Relaxed structures: Ir(001) on Bi2O3(−101) (bismite structure)

The metal film is strained to fit the substrate, and the learned potential PET-MAD placed it. DFT then relaxed the substrate's upper half and the film's two nearest planes, with the rest of the film rigid.

The substrate's slab alone (16 Bi and 24 O atoms), relaxed in r2SCAN+rVV10:
40
Lattice="7.4915 0 0 0 8.0783 0 0 0 28.1159" pbc="T T F"
Bi 1.277 2.805 5.5
Bi 4.377 0.269 5.749
O 3.703 2.321 5.659
Bi 4.543 4.333 5.652
O 2.112 4.674 5.866
Bi 0.209 6.964 5.895
O 6.667 3.661 6.013
O 6.638 0.761 6.08
O 2.162 7.915 6.366
O 5.519 6.319 6.51
O 1.11 2.402 7.571
O 4.345 0.461 7.842
Bi 6.369 2.328 7.797
O 4.498 4.21 7.813
O 0.348 6.73 7.961
Bi 1.833 4.733 8.411
Bi 2.276 0.233 8.463
Bi 5.592 5.94 8.602
O 7.208 4.432 9.211
O 2.94 6.463 9.43
O 6.3 1.769 10.517
O 2.412 3.87 10.455
Bi 4.062 2.126 11.014
Bi 0.16 3.428 11.295
Bi 7.154 7.885 11.278
O 1.438 1.41 11.662
Bi 3.124 5.65 11.703
O 4.96 3.954 11.824
O 5.062 7.638 11.846
O 0.817 5.808 12.015
O 3.913 1.792 13.08
O 7.287 0.103 13.373
O 2.655 4.419 13.544
Bi 1.716 1.202 13.732
O 7.244 3.576 13.684
O 2.714 7.388 13.686
Bi 4.938 7.835 13.94
Bi 4.981 3.803 13.999
Bi 0.804 5.442 14.087
O 5.578 5.813 14.079

The substrate's slab alone (16 Bi and 24 O atoms), relaxed in r2SCAN+rVV10:
40
Lattice="7.4915 0 0 0 8.0783 0 0 0 28.1159" pbc="T T F"
Bi 1.277 2.805 5.5
Bi 4.377 0.269 5.749
O 3.703 2.321 5.659
Bi 4.543 4.333 5.652
O 2.112 4.674 5.866
Bi 0.209 6.964 5.895
O 6.667 3.661 6.013
O 6.638 0.761 6.08
O 2.162 7.915 6.366
O 5.519 6.319 6.51
O 1.11 2.402 7.571
O 4.345 0.461 7.842
Bi 6.369 2.328 7.797
O 4.498 4.21 7.813
O 0.348 6.73 7.961
Bi 1.833 4.733 8.411
Bi 2.276 0.233 8.463
Bi 5.592 5.94 8.602
O 7.208 4.432 9.211
O 2.94 6.463 9.43
O 6.355 1.769 10.449
O 2.437 3.872 10.458
Bi 4.057 2.159 10.993
Bi 7.168 7.912 11.227
Bi 0.17 3.438 11.278
O 1.496 1.413 11.627
Bi 3.125 5.698 11.712
O 5.024 3.947 11.803
O 5.079 7.691 11.803
O 0.86 5.805 12.006
O 3.937 1.826 13.066
O 7.298 0.143 13.322
O 2.719 4.445 13.55
O 2.754 7.395 13.616
Bi 1.746 1.203 13.699
O 7.296 3.573 13.673
Bi 4.983 7.86 13.898
Bi 4.989 3.821 13.973
O 5.641 5.834 14.003
Bi 0.798 5.435 14.077

The strained film alone (32 Ir atoms), relaxed in r2SCAN+rVV10:
32
Lattice="7.4915 0 0 0 8.0783 0 0 0 28.1159" pbc="T T F"
Ir 1.411 1.121 16.336
Ir 5.157 1.121 16.336
Ir 3.284 3.14 16.336
Ir 7.03 3.14 16.336
Ir 1.411 5.16 16.336
Ir 5.157 5.16 16.336
Ir 3.284 7.179 16.336
Ir 7.03 7.179 16.336
Ir 3.284 1.121 18.135
Ir 7.03 1.121 18.135
Ir 1.411 3.141 18.135
Ir 5.157 3.141 18.136
Ir 3.284 5.16 18.135
Ir 7.03 5.16 18.136
Ir 1.411 7.18 18.135
Ir 5.157 7.18 18.135
Ir 1.412 1.122 20.053
Ir 5.157 1.122 20.053
Ir 3.285 3.142 20.053
Ir 7.03 3.142 20.053
Ir 1.412 5.161 20.053
Ir 5.157 5.161 20.053
Ir 3.285 7.181 20.053
Ir 7.03 7.181 20.053
Ir 3.285 1.122 21.97
Ir 7.03 1.122 21.97
Ir 1.412 3.142 21.97
Ir 5.157 3.142 21.97
Ir 3.285 5.161 21.97
Ir 7.03 5.161 21.97
Ir 1.412 7.181 21.97
Ir 5.157 7.181 21.97
